Relaxed surfaces of Ti3NbIn2N2 (P3m1)

Miller indices refer to the conventional cell with roughly a = 3.0 Å, c = 13.9 Å. A slab's termination, or an adsorbate's site, needn't be the most stable one. Unless it was free, the lattice is the bulk crystal's, which may come from another functional.

A (0001) slab (2 In, 2 N, 1 Nb and 3 Ti atoms), relaxed in LDA with the first 3 atoms held:
8
Lattice="3.0563 0 0 -1.5281 2.6468 0 0 0 26.2386" pbc="T T F"
N 1.528 0.882 10.787
Ti 0 1.765 11.853
In 0 0 14.183
In 0 1.765 7.349
Ti 0 0 9.722
Nb 0 1.765 16.586
N 1.528 0.882 17.853
Ti 0 0 18.824

A (0001) slab (2 In, 2 N, 1 Nb and 3 Ti atoms), relaxed in LDA with the first 3 atoms held:
8
Lattice="3.0563 0 0 -1.5281 2.6468 0 0 0 26.2404" pbc="T T F"
In 0 0 11.846
Nb 0 1.765 14.243
N 1.528 0.882 15.49
Ti 0 0 7.391
N 1.528 0.882 8.438
Ti 0 1.765 9.514
Ti 0 0 16.515
In 0 1.765 18.899

A (10-10) slab (8 In, 8 N, 4 Nb and 12 Ti atoms), relaxed in LDA with the first 16 atoms held:
32
Lattice="3.0563 0 0 0 13.7973 0 0 0 26.2495" pbc="T T F"
In 0 2.336 10.919
Ti 0 6.799 10.919
Nb 0 11.526 10.919
N 1.528 5.733 11.801
N 1.528 12.772 11.801
Ti 0 4.673 12.684
In 0 9.129 12.684
Ti 0 13.794 12.684
In 1.528 2.336 13.566
Ti 1.528 6.799 13.566
Nb 1.528 11.526 13.566
N 0 5.733 14.448
N 0 12.772 14.448
Ti 1.528 4.673 15.33
In 1.528 9.129 15.33
Ti 1.528 13.794 15.33
In 0 9.153 7.332
Ti 1.528 6.83 8.45
Nb 1.528 11.504 8.452
N 0 5.695 9.105
N 0 12.801 9.083
Ti 1.528 4.704 10.05
In 1.528 9.123 10.041
Ti 1.528 13.746 10.015
In 0 2.333 16.202
Ti 0 6.774 16.189
Nb 0 11.577 16.172
N 1.528 5.786 17.137
N 1.528 12.677 17.169
Ti 0 0.009 17.79
Ti 0 4.652 17.787
In 1.528 2.333 18.898

A (10-11) slab (8 In, 8 N, 4 Nb and 12 Ti atoms), relaxed in LDA with the first 13 atoms held:
32
Lattice="3.0563 0 0 1.5281 14.0488 0 0 0 26.0457" pbc="T T F"
N 1.528 11.713 11.091
In 3.056 7.968 11.271
Ti 1.528 5.514 11.698
Ti 3.056 12.55 12.15
N 3.056 4.3 12.364
Nb 1.528 10.156 12.589
Ti 1.528 3.093 13.031
In 3.056 0.632 13.457
N 3.056 11.214 13.69
In 1.528 7.47 13.87
Ti 3.056 5.015 14.298
Ti 1.528 12.051 14.749
N 1.528 3.802 14.963
Nb 1.528 11.091 7.687
In 1.528 8.322 8.422
N 3.056 12.227 8.479
Ti 3.056 5.986 9.283
Ti 1.528 13.003 9.559
N 1.528 4.759 9.72
Nb 3.056 10.597 10.018
Ti 3.056 3.615 10.45
In 1.528 1.165 10.659
Nb 3.056 9.693 15.227
Ti 3.056 2.579 15.607
In 1.528 0.124 16.038
N 1.528 10.64 16.354
In 3.056 7.005 16.587
Ti 1.528 4.488 16.869
Ti 3.056 11.603 17.194
N 3.056 3.331 17.602
Ti 1.528 2.097 18.028
In 1.528 13.674 18.702

A (01-11) slab (8 In, 8 N, 4 Nb and 12 Ti atoms), relaxed in LDA with the first 13 atoms held:
32
Lattice="3.0563 0 0 -1.5281 14.0488 0 0 0 26.0172" pbc="T T F"
N 1.528 13.375 11.036
Ti 0 7.342 11.295
Ti 1.528 0.496 11.71
In 0 2.959 12.136
N 1.528 6.461 12.362
In 0 9.963 12.589
Nb 1.528 12.483 13.004
Ti 0 5.586 13.428
N 0 13.873 13.635
Ti 1.528 7.841 13.894
Ti 0 0.995 14.309
In 1.528 3.458 14.735
N 0 6.96 14.962
In 0 8.97 7.326
Nb 1.528 11.473 8.007
N 0 12.854 8.375
Ti 1.528 6.911 8.843
Ti 1.528 13.965 9.099
In 1.528 2.442 9.412
N 0 5.953 9.721
In 1.528 9.45 10.009
Nb 0 11.974 10.446
Ti 1.528 5.1 10.79
In 1.528 10.539 15.402
Nb 0 13.049 15.565
Ti 1.528 6.024 16.023
N 0 0.265 16.331
Ti 0 8.319 16.449
Ti 1.528 1.473 16.733
In 0 3.812 17.541
N 1.528 7.52 17.547
Ti 0 6.524 18.313

A (10-12) slab (10 In, 10 N, 5 Nb and 15 Ti atoms), relaxed in LDA with the first 14 atoms held:
40
Lattice="3.0563 0 0 0 14.7779 0 0 0 27.1248" pbc="T T F"
Ti 1.528 1.518 11.525
In 0 13.798 11.512
Nb 1.528 8.549 12.332
Ti 0 10.983 12.321
Ti 0 3.187 13.11
In 1.528 5.679 13.121
N 1.528 1.876 13.552
N 0 9.397 13.603
Ti 0 0.57 13.996
In 1.528 12.85 13.983
Nb 0 7.601 14.804
Ti 1.528 10.035 14.792
Ti 1.528 2.239 15.581
In 0 4.731 15.592
Nb 1.528 10.341 7.639
In 1.528 7.481 7.888
Ti 0 5.019 8.36
N 1.528 3.738 8.579
N 0 11.278 8.645
In 1.528 14.762 8.939
Ti 0 2.482 9.094
Ti 1.528 11.92 9.808
Nb 0 9.443 9.881
In 0 6.66 10.604
Ti 1.528 4.135 10.68
N 0 2.817 11.097
N 1.528 10.345 11.13
N 0 0.938 16.009
N 1.528 8.455 16.062
Ti 1.528 14.398 16.428
In 0 11.862 16.483
Nb 1.528 6.679 17.281
Ti 0 9.108 17.278
Ti 0 1.278 18.01
In 1.528 3.797 18.185
N 1.528 0.018 18.526
N 0 7.406 18.564
Ti 0 13.511 18.741
In 1.528 11.039 19.148
Ti 1.528 8.2 19.488
